Relaxed structures from a DFT study of Ti at the Σ5 (210)[001] symmetric tilt grain boundary in bcc Mo

They can include metastable forms and reference structures, such as a clean host or a free molecule. Learned potentials proposed many of the starting structures, and made any amorphous part.

A periodic cell (Mo145Ti), relaxed in r2SCAN with the first 21 atoms held:
146
Lattice="12.6031 0 0 0 7.0453 0 0 0 26.1918" pbc="T T T"
Mo 9.452 1.679 0
Mo 4.401 1.765 0.131
Mo 6.965 1.769 0.29
Mo 2.405 4.184 1.033
Mo 5.536 4.225 1.046
Mo 8.645 4.182 1.039
Mo 11.814 4.15 1.012
Mo 0.781 6.439 1.406
Mo 10.29 6.401 1.434
Mo 7.126 6.347 1.508
Mo 3.927 6.376 1.476
Mo 11.779 6.347 24.684
Mo 2.375 6.376 24.716
Mo 5.52 6.439 24.786
Mo 8.614 6.401 24.758
Mo 0.765 4.225 25.146
Mo 3.897 4.184 25.158
Mo 7.091 4.15 25.18
Mo 10.26 4.182 25.152
Mo 11.94 1.769 25.902
Mo 1.901 1.765 26.061
Mo 11.823 1.42 2.273
Mo 2.431 1.408 2.367
Mo 5.533 1.388 2.484
Mo 8.665 1.394 2.452
Mo 0.816 3.529 3.03
Mo 10.245 3.527 3.042
Mo 3.979 3.537 3.071
Mo 7.098 3.53 3.09
Mo 2.384 5.667 3.698
Mo 5.534 5.657 3.743
Mo 8.686 5.656 3.721
Mo 11.84 5.668 3.661
Mo 0.806 0.696 4.402
Mo 10.269 0.692 4.425
Mo 3.953 0.7 4.453
Mo 7.109 0.698 4.467
Mo 2.382 2.834 5.136
Mo 11.835 2.832 5.107
Mo 5.532 2.839 5.199
Mo 8.683 2.833 5.171
Mo 0.81 4.94 5.812
Mo 3.961 4.944 5.848
Mo 10.26 4.935 5.822
Mo 7.11 4.946 5.862
Mo 2.385 0.004 6.535
Mo 11.836 0.002 6.506
Mo 5.533 0.002 6.582
Mo 8.686 0.001 6.554
Mo 0.808 2.108 7.231
Mo 3.96 2.116 7.28
Mo 7.108 2.119 7.279
Mo 10.257 2.106 7.251
Mo 2.387 4.218 7.927
Mo 8.685 4.222 7.949
Mo 11.837 4.213 7.896
Mo 5.538 4.224 7.987
Mo 0.809 6.357 8.628
Mo 10.259 6.354 8.64
Mo 3.965 6.36 8.672
Mo 7.106 6.369 8.698
Mo 11.838 1.391 9.35
Mo 2.377 1.391 9.376
Mo 5.525 1.388 9.423
Mo 8.691 1.394 9.382
Mo 0.79 3.523 10.006
Mo 10.277 3.521 10.021
Mo 3.945 3.532 10.057
Mo 7.118 3.516 10.069
Mo 11.836 5.662 10.609
Mo 8.744 5.634 10.7
Mo 2.355 5.652 10.651
Mo 5.508 5.611 10.822
Mo 0.832 0.704 11.599
Mo 10.216 0.679 11.617
Mo 4.005 0.647 11.665
Ti 7.081 0.612 11.733
Mo 11.838 2.818 12.049
Mo 2.34 2.876 12.056
Mo 5.514 2.92 12.098
Mo 8.725 2.875 12.073
Mo 0.607 5.283 12.822
Mo 10.642 5.27 12.935
Mo 3.083 5.372 13.116
Mo 8.143 5.266 13.182
Mo 5.58 5.274 13.391
Mo 7.063 2.819 14.143
Mo 0.795 2.898 14.112
Mo 3.952 2.862 14.139
Mo 10.207 2.865 14.135
Mo 11.821 0.602 14.5
Mo 2.305 0.654 14.532
Mo 5.465 0.706 14.621
Mo 8.69 0.671 14.587
Mo 0.79 5.628 15.386
Mo 10.171 5.635 15.447
Mo 3.929 5.655 15.56
Mo 7.064 5.667 15.564
Mo 2.359 3.52 16.144
Mo 11.79 3.521 16.127
Mo 5.501 3.524 16.19
Mo 8.623 3.514 16.168
Mo 0.762 1.382 16.764
Mo 3.918 1.395 16.825
Mo 7.068 1.392 16.844
Mo 10.215 1.381 16.791
Mo 8.648 6.348 17.544
Mo 2.333 6.356 17.523
Mo 11.795 6.351 17.498
Mo 5.495 6.351 17.565
Mo 0.767 4.216 18.212
Mo 10.219 4.214 18.23
Mo 3.92 4.215 18.274
Mo 7.07 4.212 18.291
Mo 2.341 2.112 18.924
Mo 8.643 2.104 18.943
Mo 11.792 2.11 18.909
Mo 5.493 2.105 18.962
Mo 0.765 0.001 19.608
Mo 10.216 7.044 19.626
Mo 3.916 0.002 19.661
Mo 7.07 0 19.684
Mo 2.343 4.943 20.348
Mo 11.795 4.942 20.329
Mo 5.496 4.936 20.383
Mo 8.646 4.936 20.366
Mo 0.765 2.835 20.997
Mo 10.218 2.832 21.018
Mo 3.916 2.833 21.056
Mo 7.067 2.83 21.084
Mo 2.348 0.697 21.746
Mo 11.794 0.695 21.725
Mo 5.495 0.694 21.79
Mo 8.635 0.692 21.769
Mo 0.769 5.655 22.448
Mo 3.92 5.663 22.495
Mo 7.068 5.668 22.53
Mo 10.219 5.657 22.467
Mo 2.325 3.535 23.124
Mo 8.662 3.528 23.148
Mo 11.81 3.529 23.101
Mo 5.489 3.525 23.165
Mo 0.765 1.386 23.709
Mo 10.239 1.395 23.74
Mo 3.868 1.407 23.822
Mo 7.08 1.421 23.918

A periodic cell (Mo145Ti), relaxed in r2SCAN with the first 21 atoms held:
146
Lattice="12.6031 0 0 0 7.0453 0 0 0 26.1918" pbc="T T T"
Mo 9.452 1.679 0
Mo 4.401 1.765 0.131
Mo 6.965 1.769 0.29
Mo 2.405 4.184 1.033
Mo 5.536 4.225 1.046
Mo 8.645 4.182 1.039
Mo 11.814 4.15 1.012
Mo 0.781 6.439 1.406
Mo 10.29 6.401 1.434
Mo 7.126 6.347 1.508
Mo 3.927 6.376 1.476
Mo 11.779 6.347 24.684
Mo 2.375 6.376 24.716
Mo 5.52 6.439 24.786
Mo 8.614 6.401 24.758
Mo 0.765 4.225 25.146
Mo 3.897 4.184 25.158
Mo 7.091 4.15 25.18
Mo 10.26 4.182 25.152
Mo 11.94 1.769 25.902
Mo 1.901 1.765 26.061
Mo 11.818 1.421 2.279
Mo 2.43 1.409 2.37
Mo 5.532 1.391 2.488
Mo 8.661 1.393 2.455
Mo 0.813 3.526 3.026
Mo 10.242 3.527 3.043
Mo 3.977 3.538 3.068
Mo 7.096 3.531 3.089
Mo 2.378 5.665 3.705
Mo 5.531 5.657 3.744
Mo 8.684 5.656 3.732
Mo 11.835 5.668 3.664
Mo 0.801 0.695 4.403
Mo 3.949 0.697 4.446
Mo 10.265 0.691 4.426
Mo 7.107 0.697 4.468
Mo 2.375 2.831 5.139
Mo 11.829 2.833 5.112
Mo 5.528 2.841 5.2
Mo 8.679 2.832 5.178
Mo 0.802 4.936 5.806
Mo 3.954 4.944 5.848
Mo 10.255 4.934 5.823
Mo 7.106 4.944 5.864
Mo 2.37 0.003 6.543
Mo 11.827 0.005 6.509
Mo 5.527 0.005 6.587
Mo 8.685 0.002 6.576
Mo 0.797 2.11 7.223
Mo 10.254 2.108 7.248
Mo 3.947 2.111 7.271
Mo 7.103 2.114 7.288
Mo 2.377 4.217 7.92
Mo 11.827 4.22 7.917
Mo 5.527 4.223 7.984
Mo 8.676 4.219 7.963
Mo 0.805 6.361 8.613
Mo 10.242 6.358 8.639
Mo 3.961 6.356 8.674
Mo 7.097 6.355 8.695
Mo 2.367 1.404 9.373
Mo 5.525 1.391 9.426
Mo 8.675 1.4 9.408
Mo 11.823 1.386 9.366
Mo 0.789 3.521 9.993
Mo 10.258 3.512 10.021
Mo 3.927 3.521 10.05
Mo 7.096 3.527 10.071
Mo 2.342 5.661 10.638
Ti 11.806 5.663 10.615
Mo 8.73 5.649 10.748
Mo 5.491 5.637 10.798
Mo 0.804 0.709 11.587
Mo 10.19 0.689 11.632
Mo 7.078 0.609 11.693
Mo 3.983 0.659 11.657
Mo 2.341 2.85 12.059
Mo 5.497 2.892 12.08
Mo 8.692 2.885 12.075
Mo 11.837 2.854 12.053
Mo 0.736 5.277 12.799
Mo 10.802 5.337 12.992
Mo 3.242 5.365 13.068
Mo 5.724 5.286 13.35
Mo 8.303 5.297 13.269
Mo 7.078 2.828 14.142
Mo 0.784 2.907 14.105
Mo 3.964 2.876 14.133
Mo 10.203 2.88 14.13
Mo 2.324 0.642 14.529
Mo 11.835 0.634 14.513
Mo 5.479 0.697 14.589
Mo 8.68 0.682 14.579
Mo 0.785 5.633 15.36
Mo 10.198 5.643 15.477
Mo 3.954 5.654 15.532
Mo 7.082 5.664 15.581
Mo 2.365 3.524 16.139
Mo 11.796 3.523 16.13
Mo 5.517 3.521 16.182
Mo 8.634 3.518 16.172
Mo 0.774 1.381 16.757
Mo 3.926 1.394 16.816
Mo 7.075 1.395 16.84
Mo 10.228 1.387 16.797
Mo 2.345 6.36 17.517
Mo 8.655 6.356 17.548
Mo 11.807 6.358 17.503
Mo 5.501 6.355 17.56
Mo 0.777 4.221 18.201
Mo 10.229 4.22 18.236
Mo 3.928 4.219 18.263
Mo 7.076 4.213 18.295
Mo 2.35 2.117 18.918
Mo 8.649 2.108 18.945
Mo 11.8 2.114 18.91
Mo 5.499 2.107 18.956
Mo 0.776 0.004 19.603
Mo 10.225 0.003 19.632
Mo 3.923 0.005 19.655
Mo 7.074 0.002 19.682
Mo 2.35 4.946 20.345
Mo 11.802 4.946 20.329
Mo 5.5 4.938 20.38
Mo 8.651 4.939 20.368
Mo 0.772 2.839 20.992
Mo 10.223 2.836 21.02
Mo 3.921 2.835 21.051
Mo 7.071 2.832 21.082
Mo 2.352 0.7 21.742
Mo 11.799 0.698 21.725
Mo 5.498 0.696 21.788
Mo 8.639 0.694 21.769
Mo 0.774 5.657 22.447
Mo 3.923 5.665 22.492
Mo 7.071 5.668 22.528
Mo 10.223 5.658 22.469
Mo 2.329 3.537 23.121
Mo 8.664 3.53 23.149
Mo 11.813 3.53 23.102
Mo 5.49 3.527 23.165
Mo 0.768 1.387 23.709
Mo 10.242 1.397 23.739
Mo 3.87 1.408 23.821
Mo 7.082 1.421 23.917

A periodic cell (Mo145Ti), relaxed in r2SCAN with the first 21 atoms held:
146
Lattice="12.6031 0 0 0 7.0453 0 0 0 26.1918" pbc="T T T"
Mo 9.452 1.679 0
Mo 4.401 1.765 0.131
Mo 6.965 1.769 0.29
Mo 2.405 4.184 1.033
Mo 5.536 4.225 1.046
Mo 8.645 4.182 1.039
Mo 11.814 4.15 1.012
Mo 0.781 6.439 1.406
Mo 10.29 6.401 1.434
Mo 7.126 6.347 1.508
Mo 3.927 6.376 1.476
Mo 11.779 6.347 24.684
Mo 2.375 6.376 24.716
Mo 5.52 6.439 24.786
Mo 8.614 6.401 24.758
Mo 0.765 4.225 25.146
Mo 3.897 4.184 25.158
Mo 7.091 4.15 25.18
Mo 10.26 4.182 25.152
Mo 11.94 1.769 25.902
Mo 1.901 1.765 26.061
Mo 11.82 1.42 2.273
Mo 2.43 1.411 2.369
Mo 5.534 1.389 2.484
Mo 8.665 1.394 2.451
Mo 0.814 3.528 3.027
Mo 10.243 3.529 3.044
Mo 3.978 3.538 3.071
Mo 7.098 3.53 3.091
Mo 2.383 5.666 3.695
Mo 5.533 5.659 3.742
Mo 8.685 5.658 3.724
Mo 11.838 5.669 3.661
Mo 0.805 0.698 4.404
Mo 3.952 0.7 4.448
Mo 10.267 0.693 4.423
Mo 7.107 0.7 4.472
Mo 2.381 2.835 5.136
Mo 11.832 2.833 5.106
Mo 5.531 2.841 5.199
Mo 8.682 2.834 5.17
Mo 0.807 4.937 5.809
Mo 3.957 4.948 5.848
Mo 10.257 4.939 5.824
Mo 7.106 4.945 5.864
Mo 2.381 0.004 6.526
Mo 11.832 0.003 6.507
Mo 5.53 0.005 6.582
Mo 8.682 0.004 6.563
Mo 0.807 2.109 7.234
Mo 10.256 2.108 7.247
Mo 3.953 2.119 7.265
Mo 7.101 2.117 7.293
Mo 2.383 4.222 7.917
Mo 11.834 4.215 7.896
Mo 5.53 4.226 7.987
Mo 8.681 4.22 7.956
Mo 0.802 6.356 8.622
Mo 10.252 6.357 8.646
Mo 3.964 6.371 8.682
Mo 7.106 6.361 8.69
Mo 2.37 1.399 9.357
Mo 5.541 1.394 9.423
Mo 8.685 1.389 9.399
Mo 11.825 1.393 9.35
Mo 0.79 3.528 10.003
Mo 10.273 3.519 10.025
Mo 3.935 3.513 10.055
Mo 7.108 3.538 10.071
Mo 2.349 5.646 10.636
Mo 11.833 5.662 10.611
Mo 8.735 5.645 10.721
Mo 5.536 5.617 10.817
Mo 0.829 0.706 11.581
Mo 10.219 0.679 11.628
Ti 3.98 0.64 11.716
Mo 7.064 0.62 11.684
Mo 11.829 2.822 12.049
Mo 2.32 2.866 12.064
Mo 5.509 2.923 12.095
Mo 8.705 2.875 12.065
Mo 0.658 5.277 12.804
Mo 10.7 5.288 12.962
Mo 3.159 5.289 13.073
Mo 8.207 5.299 13.222
Mo 5.644 5.278 13.384
Mo 3.96 2.846 14.14
Mo 7.073 2.825 14.145
Mo 0.784 2.889 14.112
Mo 10.201 2.868 14.132
Mo 11.819 0.607 14.504
Mo 2.313 0.644 14.552
Mo 5.515 0.705 14.624
Mo 8.69 0.671 14.564
Mo 0.788 5.624 15.364
Mo 10.177 5.636 15.467
Mo 3.948 5.659 15.536
Mo 7.079 5.657 15.584
Mo 2.363 3.519 16.143
Mo 11.792 3.517 16.128
Mo 5.509 3.522 16.19
Mo 8.629 3.511 16.169
Mo 0.771 1.375 16.757
Mo 3.922 1.39 16.827
Mo 7.071 1.391 16.843
Mo 10.224 1.381 16.796
Mo 8.655 6.349 17.546
Mo 11.803 6.349 17.499
Mo 2.341 6.351 17.522
Mo 5.497 6.349 17.565
Mo 0.773 4.214 18.205
Mo 10.225 4.213 18.236
Mo 3.924 4.215 18.267
Mo 7.074 4.209 18.297
Mo 2.346 2.11 18.922
Mo 8.647 2.102 18.945
Mo 11.798 2.108 18.909
Mo 5.496 2.103 18.962
Mo 0.771 7.044 19.603
Mo 10.222 7.044 19.631
Mo 3.92 0 19.66
Mo 7.073 7.044 19.684
Mo 2.347 4.941 20.347
Mo 11.799 4.94 20.329
Mo 5.498 4.934 20.383
Mo 8.65 4.935 20.368
Mo 0.768 2.834 20.995
Mo 10.221 2.831 21.02
Mo 3.918 2.831 21.055
Mo 7.069 2.829 21.085
Mo 2.35 0.695 21.744
Mo 11.797 0.694 21.725
Mo 5.497 0.692 21.79
Mo 8.638 0.691 21.77
Mo 0.772 5.654 22.447
Mo 3.922 5.662 22.494
Mo 7.07 5.666 22.53
Mo 10.222 5.655 22.468
Mo 2.327 3.533 23.123
Mo 8.664 3.527 23.149
Mo 11.812 3.527 23.102
Mo 5.49 3.524 23.165
Mo 0.767 1.385 23.71
Mo 10.241 1.395 23.739
Mo 3.87 1.406 23.822
Mo 7.081 1.421 23.917

A slab (Mo145Ti), relaxed in r2SCAN with the first 21 atoms held:
146
Lattice="12.6031 0 0 0 7.0453 0 0 0 38.36" pbc="T T F"
Mo 2.376 6.385 17.696
Mo 5.518 6.445 17.735
Mo 8.611 6.407 17.716
Mo 11.773 6.369 17.674
Mo 0.765 4.234 18.107
Mo 3.894 4.19 18.112
Mo 7.087 4.167 18.13
Mo 10.257 4.192 18.113
Mo 11.947 1.785 18.876
Mo 1.913 1.766 19.008
Mo 9.458 1.677 19.153
Mo 4.397 1.759 19.28
Mo 6.964 1.787 19.431
Mo 2.398 4.194 20.187
Mo 5.528 4.236 20.19
Mo 8.638 4.195 20.188
Mo 11.805 4.174 20.171
Mo 0.776 6.447 20.563
Mo 3.915 6.391 20.597
Mo 7.118 6.372 20.633
Mo 10.282 6.41 20.575
Mo 5.481 4.864 6.5
Mo 8.651 4.862 6.497
Mo 0.768 2.694 7.139
Mo 3.972 2.866 7.113
Mo 7.067 2.871 7.06
Mo 10.162 2.869 7.109
Mo 2.329 0.793 7.702
Mo 5.486 0.787 7.721
Mo 8.65 0.787 7.716
Mo 11.809 0.794 7.699
Mo 7.067 5.639 8.32
Mo 3.933 5.658 8.335
Mo 10.203 5.66 8.33
Mo 0.767 5.75 8.42
Mo 2.341 3.553 9.048
Mo 11.796 3.555 9.044
Mo 5.494 3.531 9.12
Mo 8.642 3.53 9.116
Mo 0.768 1.429 9.794
Mo 3.904 1.417 9.778
Mo 7.067 1.399 9.782
Mo 10.232 1.417 9.771
Mo 2.332 6.35 10.459
Mo 5.479 6.35 10.503
Mo 8.656 6.35 10.497
Mo 11.806 6.351 10.455
Mo 0.767 4.241 11.176
Mo 3.912 4.249 11.189
Mo 10.224 4.249 11.18
Mo 7.067 4.251 11.216
Mo 2.347 2.129 11.891
Mo 5.497 2.129 11.915
Mo 8.637 2.128 11.91
Mo 11.792 2.128 11.886
Mo 0.77 0.018 12.575
Mo 3.926 0.022 12.603
Mo 7.066 0.027 12.628
Mo 10.208 0.021 12.59
Mo 2.347 4.964 13.305
Mo 5.496 4.954 13.329
Mo 8.637 4.955 13.322
Mo 11.793 4.965 13.295
Mo 0.768 2.857 13.96
Mo 3.921 2.855 13.999
Mo 7.067 2.85 14.026
Mo 10.214 2.857 13.978
Mo 2.351 0.713 14.714
Mo 5.496 0.711 14.736
Mo 8.633 0.708 14.724
Mo 11.792 0.713 14.699
Mo 0.769 5.675 15.411
Mo 3.923 5.681 15.441
Mo 10.214 5.675 15.427
Mo 7.066 5.685 15.47
Mo 5.486 3.545 16.111
Mo 8.659 3.547 16.102
Mo 2.324 3.555 16.085
Mo 11.808 3.551 16.071
Mo 0.764 1.407 16.666
Mo 10.239 1.411 16.7
Mo 3.874 1.421 16.77
Mo 7.082 1.432 16.865
Mo 11.809 1.436 21.441
Mo 2.418 1.422 21.522
Mo 5.529 1.409 21.632
Mo 8.656 1.415 21.605
Mo 0.803 3.543 22.18
Mo 7.088 3.55 22.228
Mo 3.968 3.558 22.216
Mo 10.234 3.554 22.2
Mo 11.829 5.688 22.834
Mo 2.368 5.683 22.858
Mo 5.523 5.677 22.884
Mo 8.678 5.679 22.873
Mo 0.795 0.715 23.564
Mo 3.94 0.712 23.582
Mo 7.102 0.716 23.606
Mo 10.262 0.71 23.57
Mo 2.37 2.855 24.295
Mo 5.524 2.864 24.338
Mo 8.678 2.86 24.323
Mo 11.829 2.854 24.277
Mo 0.795 4.951 24.959
Mo 3.943 4.967 24.999
Mo 7.101 4.962 24.995
Mo 10.257 4.962 24.989
Mo 2.364 0.028 25.693
Mo 5.522 0.026 25.719
Mo 8.683 0.025 25.712
Mo 11.832 0.028 25.679
Mo 0.797 2.141 26.393
Mo 3.942 2.122 26.399
Mo 7.102 2.133 26.42
Mo 10.258 2.122 26.393
Mo 2.372 4.253 27.095
Mo 5.528 4.251 27.122
Mo 8.674 4.25 27.116
Mo 11.826 4.251 27.088
Mo 7.101 6.344 27.832
Mo 0.796 6.356 27.77
Mo 3.953 6.357 27.84
Mo 10.246 6.355 27.832
Mo 2.373 1.418 28.527
Mo 5.533 1.426 28.535
Mo 8.67 1.425 28.53
Mo 11.825 1.417 28.521
Mo 3.95 3.529 29.184
Mo 10.25 3.528 29.179
Mo 0.798 3.56 29.216
Mo 7.101 3.571 29.245
Mo 2.383 5.664 29.947
Mo 11.816 5.662 29.944
Mo 5.532 5.681 29.958
Mo 8.669 5.68 29.955
Mo 0.798 0.743 30.577
Mo 3.956 0.846 30.623
Mo 7.1 0.778 30.567
Mo 10.243 0.844 30.617
Mo 5.495 2.847 31.209
Mo 8.706 2.845 31.206
Mo 2.361 2.856 31.255
Mo 11.838 2.853 31.252
Mo 3.897 4.847 31.787
Mo 10.304 4.847 31.783
Ti 0.796 4.946 31.912

A slab (Mo145Ti), relaxed in r2SCAN with the first 21 atoms held:
146
Lattice="12.6031 0 0 0 7.0453 0 0 0 38.36" pbc="T T F"
Mo 2.376 6.385 17.696
Mo 5.518 6.445 17.735
Mo 8.611 6.407 17.716
Mo 11.773 6.369 17.674
Mo 0.765 4.234 18.107
Mo 3.894 4.19 18.112
Mo 7.087 4.167 18.13
Mo 10.257 4.192 18.113
Mo 11.947 1.785 18.876
Mo 1.913 1.766 19.008
Mo 9.458 1.677 19.153
Mo 4.397 1.759 19.28
Mo 6.964 1.787 19.431
Mo 2.398 4.194 20.187
Mo 5.528 4.236 20.19
Mo 8.638 4.195 20.188
Mo 11.805 4.174 20.171
Mo 0.776 6.447 20.563
Mo 3.915 6.391 20.597
Mo 7.118 6.372 20.633
Mo 10.282 6.41 20.575
Mo 8.653 4.848 6.498
Mo 5.478 4.85 6.501
Ti 0.767 2.822 7.081
Mo 3.964 2.839 7.136
Mo 10.17 2.841 7.132
Mo 7.067 2.858 7.054
Mo 2.36 0.745 7.728
Mo 11.776 0.747 7.725
Mo 5.507 0.773 7.708
Mo 8.627 0.772 7.703
Mo 7.067 5.627 8.322
Mo 3.927 5.672 8.318
Mo 10.209 5.674 8.313
Mo 0.767 5.734 8.414
Mo 5.498 3.507 9.119
Mo 8.636 3.506 9.115
Mo 2.348 3.555 9.069
Mo 11.789 3.557 9.065
Mo 0.767 1.442 9.755
Mo 3.901 1.4 9.782
Mo 7.067 1.39 9.783
Mo 10.235 1.4 9.775
Mo 2.33 6.347 10.471
Mo 5.476 6.338 10.499
Mo 8.659 6.337 10.493
Mo 11.807 6.348 10.467
Mo 0.767 4.24 11.179
Mo 3.905 4.243 11.181
Mo 7.067 4.241 11.215
Mo 10.231 4.243 11.171
Mo 2.346 2.12 11.894
Mo 5.497 2.116 11.918
Mo 8.636 2.115 11.913
Mo 11.792 2.12 11.889
Mo 0.77 0.017 12.571
Mo 3.926 0.012 12.601
Mo 7.065 0.021 12.623
Mo 10.208 0.011 12.588
Mo 5.496 4.946 13.333
Mo 8.637 4.947 13.326
Mo 2.345 4.956 13.306
Mo 11.794 4.956 13.296
Mo 3.92 2.849 13.993
Mo 7.066 2.842 14.025
Mo 0.768 2.854 13.959
Mo 10.215 2.851 13.972
Mo 2.351 0.707 14.715
Mo 5.497 0.705 14.739
Mo 8.632 0.702 14.727
Mo 11.792 0.706 14.7
Mo 0.769 5.673 15.409
Mo 3.924 5.676 15.44
Mo 10.213 5.67 15.426
Mo 7.065 5.679 15.466
Mo 5.486 3.539 16.117
Mo 8.659 3.541 16.107
Mo 11.808 3.548 16.072
Mo 2.324 3.552 16.086
Mo 0.764 1.404 16.667
Mo 10.24 1.409 16.699
Mo 3.874 1.419 16.769
Mo 7.083 1.427 16.861
Mo 11.807 1.436 21.444
Mo 2.417 1.423 21.524
Mo 5.529 1.41 21.633
Mo 8.655 1.415 21.605
Mo 0.802 3.543 22.18
Mo 3.968 3.558 22.212
Mo 7.088 3.55 22.226
Mo 10.234 3.553 22.195
Mo 11.829 5.688 22.836
Mo 2.368 5.683 22.859
Mo 5.521 5.678 22.888
Mo 8.68 5.679 22.877
Mo 0.795 0.712 23.564
Mo 3.939 0.713 23.582
Mo 7.102 0.715 23.604
Mo 10.263 0.711 23.569
Mo 2.37 2.857 24.297
Mo 5.522 2.864 24.341
Mo 8.679 2.86 24.327
Mo 11.828 2.855 24.279
Mo 0.795 4.949 24.96
Mo 3.942 4.965 24.992
Mo 7.101 4.963 24.993
Mo 10.257 4.96 24.981
Mo 2.364 0.03 25.695
Mo 5.521 0.027 25.722
Mo 8.683 0.026 25.715
Mo 11.832 0.03 25.681
Mo 0.797 2.136 26.387
Mo 3.942 2.125 26.401
Mo 7.101 2.133 26.417
Mo 10.257 2.124 26.395
Mo 2.371 4.256 27.1
Mo 5.529 4.256 27.125
Mo 8.672 4.255 27.119
Mo 11.826 4.254 27.093
Mo 0.796 6.349 27.772
Mo 7.101 6.347 27.824
Mo 3.958 6.353 27.829
Mo 10.241 6.352 27.822
Mo 2.376 1.41 28.537
Mo 5.535 1.427 28.535
Mo 8.666 1.426 28.53
Mo 11.822 1.409 28.532
Mo 0.798 3.534 29.183
Mo 3.951 3.528 29.198
Mo 10.248 3.528 29.193
Mo 7.1 3.571 29.247
Mo 2.378 5.658 29.972
Mo 5.527 5.701 29.958
Mo 8.673 5.7 29.954
Mo 11.82 5.656 29.968
Mo 0.797 0.772 30.572
Mo 3.967 0.806 30.61
Mo 7.1 0.768 30.575
Mo 10.231 0.805 30.605
Mo 5.474 2.875 31.193
Mo 8.726 2.874 31.19
Mo 2.351 2.886 31.273
Mo 11.846 2.884 31.27
Mo 3.91 4.894 31.802
Mo 10.29 4.896 31.798
Mo 0.795 4.779 31.855

A slab (Mo145Ti), relaxed in r2SCAN with the first 21 atoms held:
146
Lattice="12.6031 0 0 0 7.0453 0 0 0 38.36" pbc="T T F"
Mo 2.376 6.385 17.696
Mo 5.518 6.445 17.735
Mo 8.611 6.407 17.716
Mo 11.773 6.369 17.674
Mo 0.765 4.234 18.107
Mo 3.894 4.19 18.112
Mo 7.087 4.167 18.13
Mo 10.257 4.192 18.113
Mo 11.947 1.785 18.876
Mo 1.913 1.766 19.008
Mo 9.458 1.677 19.153
Mo 4.397 1.759 19.28
Mo 6.964 1.787 19.431
Mo 2.398 4.194 20.187
Mo 5.528 4.236 20.19
Mo 8.638 4.195 20.188
Mo 11.805 4.174 20.171
Mo 0.776 6.447 20.563
Mo 3.915 6.391 20.597
Mo 7.118 6.372 20.633
Mo 10.282 6.41 20.575
Mo 5.481 4.862 6.501
Mo 8.65 4.86 6.497
Mo 0.768 2.692 7.139
Mo 3.971 2.865 7.113
Mo 7.067 2.87 7.06
Mo 10.162 2.867 7.109
Mo 2.328 0.792 7.702
Mo 5.485 0.786 7.721
Mo 8.65 0.785 7.717
Mo 11.809 0.793 7.699
Mo 7.067 5.638 8.32
Mo 3.933 5.657 8.335
Mo 10.202 5.658 8.33
Mo 0.767 5.749 8.42
Mo 2.341 3.552 9.048
Mo 11.796 3.554 9.044
Mo 5.493 3.53 9.12
Mo 8.641 3.529 9.116
Mo 0.767 1.427 9.794
Mo 3.904 1.416 9.778
Mo 7.067 1.397 9.782
Mo 10.232 1.416 9.771
Mo 2.331 6.349 10.459
Mo 5.479 6.349 10.503
Mo 8.656 6.349 10.497
Mo 11.806 6.349 10.455
Mo 0.767 4.24 11.177
Mo 3.912 4.248 11.189
Mo 7.067 4.25 11.216
Mo 10.224 4.248 11.18
Mo 2.346 2.128 11.891
Mo 5.497 2.128 11.915
Mo 8.637 2.127 11.91
Mo 11.792 2.127 11.886
Mo 0.77 0.017 12.575
Mo 3.926 0.021 12.604
Mo 7.065 0.026 12.628
Mo 10.208 0.02 12.59
Mo 2.346 4.963 13.306
Mo 5.496 4.954 13.329
Mo 8.637 4.955 13.322
Mo 11.793 4.964 13.295
Mo 7.067 2.85 14.027
Mo 0.768 2.857 13.96
Mo 3.921 2.854 13.999
Mo 10.214 2.856 13.978
Mo 2.351 0.713 14.714
Mo 5.496 0.71 14.736
Mo 8.633 0.707 14.724
Mo 11.792 0.712 14.699
Mo 0.769 5.675 15.411
Mo 3.923 5.68 15.441
Mo 10.214 5.675 15.427
Mo 7.066 5.685 15.47
Mo 5.486 3.544 16.111
Mo 8.659 3.546 16.102
Mo 2.324 3.554 16.085
Mo 11.808 3.55 16.071
Mo 0.764 1.406 16.666
Mo 10.239 1.411 16.7
Mo 3.875 1.42 16.77
Mo 7.082 1.432 16.865
Mo 11.808 1.436 21.442
Mo 2.417 1.423 21.522
Mo 5.528 1.41 21.633
Mo 8.656 1.414 21.603
Mo 0.803 3.545 22.184
Mo 3.967 3.558 22.215
Mo 7.088 3.552 22.228
Mo 10.234 3.553 22.195
Mo 11.83 5.688 22.834
Mo 2.37 5.684 22.855
Mo 5.52 5.679 22.884
Mo 8.68 5.68 22.875
Mo 0.795 0.713 23.564
Mo 3.94 0.714 23.584
Mo 7.101 0.716 23.604
Mo 10.262 0.712 23.569
Mo 2.37 2.857 24.295
Mo 5.521 2.866 24.337
Mo 8.678 2.859 24.323
Mo 11.828 2.855 24.277
Mo 0.795 4.952 24.966
Mo 3.944 4.966 24.994
Mo 7.103 4.965 24.998
Mo 10.257 4.961 24.98
Mo 2.366 0.031 25.694
Mo 5.523 0.028 25.717
Mo 8.684 0.025 25.714
Mo 11.832 0.028 25.68
Mo 0.797 2.135 26.389
Mo 3.943 2.126 26.401
Mo 7.103 2.133 26.417
Mo 10.258 2.129 26.397
Mo 2.37 4.255 27.098
Mo 5.529 4.254 27.124
Mo 8.674 4.253 27.11
Mo 11.825 4.25 27.09
Mo 7.107 6.349 27.829
Mo 0.788 6.351 27.783
Mo 3.956 6.352 27.835
Mo 10.244 6.356 27.812
Mo 2.372 1.413 28.539
Mo 5.538 1.427 28.532
Mo 8.671 1.431 28.517
Mo 11.823 1.42 28.523
Mo 0.804 3.535 29.178
Mo 3.951 3.531 29.193
Mo 7.099 3.568 29.246
Mo 10.248 3.55 29.226
Mo 8.675 5.703 29.917
Mo 11.842 5.664 29.938
Mo 2.391 5.656 29.973
Mo 5.525 5.688 29.963
Mo 0.802 0.802 30.577
Mo 3.97 0.813 30.606
Mo 7.108 0.792 30.575
Mo 10.238 0.783 30.591
Mo 8.698 2.809 31.179
Mo 5.476 2.863 31.197
Mo 2.367 2.889 31.276
Mo 11.84 2.864 31.267
Mo 0.76 4.773 31.835
Mo 3.915 4.888 31.801
Ti 10.313 4.973 31.872
